Relaxed structures: C2/m ZnV2O6(10-1) on I41/a BaAu2O4(112)

2 cells of ZnV2O6(10-1) on 1 of BaAu2O4(112), with [010] along [11-1]; the film is strained by +1.2% and −1.8% in the plane and +1.1% along its normal. The learned potential PET-MAD placed the film on the substrate, for up to three pairs of terminations. DFT then relaxed up to 6 Å on each side of the interface, with the rest of the substrate held and the rest of the film rigid, and the same atoms of each slab alone.

The interface (24 Au, 12 Ba, 120 O, 24 V and 12 Zn atoms), relaxed in r2SCAN+rVV10:
192
Lattice="6.8618 0 0 0 9.0873 0 0 0 51.84" pbc="T T F"
O 0.055 6.757 6.522
Au 1.648 5.747 7.098
O 6.171 2.382 7.319
O 1.965 8.831 7.263
Au 0.179 8.186 7.926
O 5.023 2.078 8.041
Ba 1.943 2.261 8.043
Ba 5.506 4.827 8.075
Au 3.586 8.091 8.146
O 2.947 4.792 8.313
O 5.401 7.433 8.782
O 0.325 0.555 9.318
Au 5.377 1.225 9.85
O 0.759 3.973 9.818
Au 1.961 5.579 9.93
O 3.03 7.257 9.989
O 3.497 1.804 10.335
O 5.119 4.174 10.818
Ba 1.711 0.013 11.541
Au 3.401 3.416 11.531
O 0.967 6.395 11.465
Ba 5.158 6.835 11.549
O 5.811 0.387 11.648
Au 6.822 3.396 11.552
O 1.691 2.657 12.29
O 3.298 5.09 12.658
O 3.808 8.541 13.236
Au 4.909 1.136 13.265
O 6.009 2.818 13.294
Au 1.478 5.68 13.265
O 6.519 6.269 13.872
O 1.265 8.702 14.24
O 3.976 1.886 14.876
Ba 1.267 2.272 14.967
Ba 4.697 4.544 14.967
Au 2.982 7.951 14.967
Au 6.413 7.951 14.967
O 1.988 4.929 15.059
O 4.699 7.201 15.695
O 6.306 0.546 16.063
O 6.817 3.997 16.641
Au 4.486 1.136 16.67
Au 1.056 5.68 16.67
O 2.156 7.362 16.699
O 2.666 1.726 17.277
O 4.273 4.158 17.645
O 0.123 6.43 18.281
Ba 0.844 0 18.372
Au 2.56 3.408 18.372
Au 5.991 3.408 18.372
Ba 4.275 6.816 18.372
O 4.997 0.386 18.464
O 0.846 2.657 19.099
O 2.453 5.09 19.468
O 2.964 8.541 20.046
Au 4.064 1.136 20.075
O 5.165 2.818 20.104
Au 0.633 5.68 20.075
O 5.675 6.269 20.681
O 0.42 8.702 21.05
O 3.16 1.889 21.689
Ba 0.406 2.3 21.781
Ba 3.805 4.576 21.773
Au 2.135 7.955 21.769
Au 5.575 7.951 21.767
O 1.115 4.932 21.883
O 3.851 7.223 22.49
O 5.517 0.538 22.867
Au 3.715 1.14 23.446
O 5.867 4.075 23.476
Au 0.123 5.759 23.476
O 1.327 7.364 23.503
O 1.874 1.745 24.019
O 3.381 4.215 24.512
O 5.974 6.591 24.934
Au 1.645 3.416 25.097
O 4.294 0.34 25.22
Au 5.14 3.493 25.216
Ba 3.475 6.739 25.174
Ba 0.077 8.982 25.233
O 6.803 2.58 25.664
O 1.278 4.986 26.303
Au 3.134 1.205 26.534
O 2.316 8.518 26.805
O 4.466 2.797 27.119
O 1.814 2.397 27.475
O 6.068 5.121 27.843
O 3.174 5.404 27.785
V 1.026 5.23 28.003
O 5.068 0.512 28.34
O 1.008 6.879 28.571
V 4.752 2.075 28.736
V 4.58 5.484 28.685
Zn 2.676 8.065 28.693
O 0.927 0.432 28.777
V 1.257 2.044 29.01
Zn 6.352 8.126 28.991
O 4.636 7.166 29.061
O 6.335 2.526 29.29
O 1.296 4.21 29.363
O 3.08 2.021 29.546
O 4.498 4.436 30.006
O 2.883 8.559 30.646
O 6.412 8.698 30.853
O 1.249 1.728 31.031
O 4.76 1.65 31.07
O 2.799 6.063 31.52
O 6.507 6.08 31.466
V 3.013 1.836 31.605
V 6.415 1.838 31.663
Zn 1.251 4.72 31.731
Zn 4.729 4.687 31.889
V 2.931 7.632 32.042
O 2.943 3.432 32.078
O 6.463 3.48 32.08
V 6.409 7.612 32.121
O 4.664 7.779 32.627
O 1.251 7.896 32.695
O 2.969 0.949 33.043
O 6.4 0.949 33.043
O 1.254 5.139 33.783
O 4.685 5.139 33.783
O 2.969 7.266 34.162
O 6.4 7.266 34.162
O 1.254 2.651 34.653
O 4.685 2.651 34.653
V 1.252 7.488 34.747
V 4.683 7.488 34.747
Zn 2.971 1.306 34.968
Zn 6.402 1.306 34.968
V 1.254 4.214 35.188
V 4.685 4.214 35.188
O 1.253 9.054 35.277
O 4.684 9.054 35.277
O 2.97 4.436 35.774
O 6.401 4.436 35.774
O 1.254 6.566 36.153
O 4.684 6.566 36.153
O 2.97 1.669 36.892
O 6.401 1.669 36.892
O 1.253 3.796 37.271
O 4.684 3.796 37.271
O 2.97 8.268 37.762
O 6.401 8.268 37.762
V 2.968 4.018 37.856
V 6.399 4.018 37.856
Zn 1.256 6.923 38.077
Zn 4.687 6.923 38.077
V 2.97 0.744 38.297
V 6.401 0.744 38.297
O 2.969 5.584 38.386
O 6.4 5.584 38.386
O 1.255 0.966 38.883
O 4.686 0.966 38.883
O 2.969 3.096 39.262
O 6.4 3.096 39.262
O 1.254 7.286 40.001
O 4.685 7.286 40.001
O 2.969 0.33 40.392
O 6.4 0.33 40.392
O 1.255 4.782 40.93
O 4.686 4.782 40.93
V 1.253 0.568 40.972
V 4.684 0.568 40.972
Zn 2.969 3.47 41.172
Zn 6.4 3.47 41.172
O 1.255 2.155 41.45
O 4.686 2.155 41.45
V 1.252 6.373 41.418
V 4.683 6.373 41.418
O 2.968 6.625 41.986
O 6.399 6.625 41.986
O 1.256 8.775 42.391
O 4.687 8.775 42.391
O 2.976 3.694 43.099
O 6.407 3.694 43.099
O 1.251 6.092 43.484
O 4.682 6.092 43.484
V 2.965 6.321 44.108
V 6.396 6.321 44.108
Zn 1.274 0.205 44.289
Zn 4.705 0.205 44.289
O 2.992 1.364 44.492
O 6.423 1.364 44.492
V 2.982 3.131 44.639
V 6.412 3.131 44.639
O 2.955 7.881 44.735
O 6.386 7.881 44.735
O 1.267 3.188 45.232
O 4.698 3.188 45.232
O 2.974 5.202 45.31
O 6.405 5.202 45.31

The strained slab of C2/m ZnV2O6(10-1) alone (72 O, 24 V and 12 Zn atoms), relaxed in r2SCAN+rVV10:
108
Lattice="6.8618 0 0 0 9.0873 0 0 0 30.72" pbc="T T F"
O 1.15 3.118 6.561
O 4.58 3.118 6.561
O 2.777 5.115 6.628
O 6.208 5.115 6.628
O 1.381 0.451 7.115
O 4.813 0.452 7.115
V 1.153 5.12 7.234
V 4.584 5.12 7.234
O 0.956 6.903 7.404
O 4.387 6.903 7.405
Zn 2.656 7.977 7.619
Zn 6.087 7.978 7.618
V 1.262 1.984 7.766
V 4.693 1.984 7.766
O 2.962 2.211 8.396
O 6.393 2.212 8.396
O 1.206 4.569 8.778
O 4.636 4.568 8.778
O 2.94 8.595 9.476
O 6.371 8.595 9.476
O 1.238 1.665 9.873
O 4.669 1.665 9.873
O 2.939 6.122 10.413
O 6.37 6.122 10.413
V 2.951 1.907 10.456
V 6.382 1.907 10.456
Zn 1.23 4.815 10.709
Zn 4.661 4.815 10.709
O 2.949 3.499 10.942
O 6.38 3.499 10.943
V 2.949 7.712 10.897
V 6.38 7.712 10.897
O 1.232 7.937 11.477
O 4.662 7.937 11.477
O 2.948 0.993 11.871
O 6.379 0.993 11.871
O 1.234 5.184 12.61
O 4.665 5.184 12.61
O 2.948 7.31 12.989
O 6.379 7.31 12.989
O 1.234 2.695 13.48
O 4.665 2.695 13.48
V 1.232 7.533 13.575
V 4.663 7.533 13.575
Zn 2.95 1.35 13.795
Zn 6.381 1.35 13.795
V 1.234 4.259 14.015
V 4.665 4.259 14.015
O 1.233 0.012 14.104
O 4.663 0.012 14.104
O 2.949 4.481 14.601
O 6.38 4.481 14.601
O 1.233 6.61 14.98
O 4.664 6.61 14.98
O 2.949 1.713 15.719
O 6.38 1.713 15.719
O 1.233 3.84 16.098
O 4.663 3.84 16.098
O 2.949 8.312 16.589
O 6.38 8.312 16.589
V 2.947 4.063 16.684
V 6.378 4.063 16.684
Zn 1.235 6.968 16.904
Zn 4.666 6.968 16.904
V 2.949 0.789 17.125
V 6.38 0.789 17.125
O 2.948 5.629 17.213
O 6.379 5.629 17.213
O 1.234 1.01 17.71
O 4.665 1.01 17.71
O 2.948 3.14 18.089
O 6.379 3.14 18.089
O 1.234 7.331 18.828
O 4.665 7.331 18.828
O 2.949 0.375 19.219
O 6.38 0.375 19.219
V 1.233 0.613 19.799
V 4.664 0.613 19.799
O 1.234 4.827 19.757
O 4.665 4.827 19.757
Zn 2.949 3.514 19.999
Zn 6.379 3.514 19.999
V 1.232 6.418 20.245
V 4.662 6.418 20.245
O 1.234 2.199 20.277
O 4.665 2.199 20.277
O 2.947 6.67 20.814
O 6.378 6.67 20.814
O 1.235 8.819 21.219
O 4.666 8.819 21.219
O 2.955 3.739 21.927
O 6.386 3.739 21.927
O 1.23 6.137 22.311
O 4.661 6.137 22.311
V 2.945 6.365 22.935
V 6.375 6.365 22.935
Zn 1.254 0.249 23.116
Zn 4.685 0.249 23.116
O 2.971 1.408 23.32
O 6.402 1.408 23.32
V 2.961 3.176 23.467
V 6.392 3.176 23.467
O 2.934 7.926 23.562
O 6.365 7.926 23.562
O 1.246 3.233 24.059
O 4.677 3.233 24.059
O 2.954 5.247 24.137
O 6.385 5.247 24.137
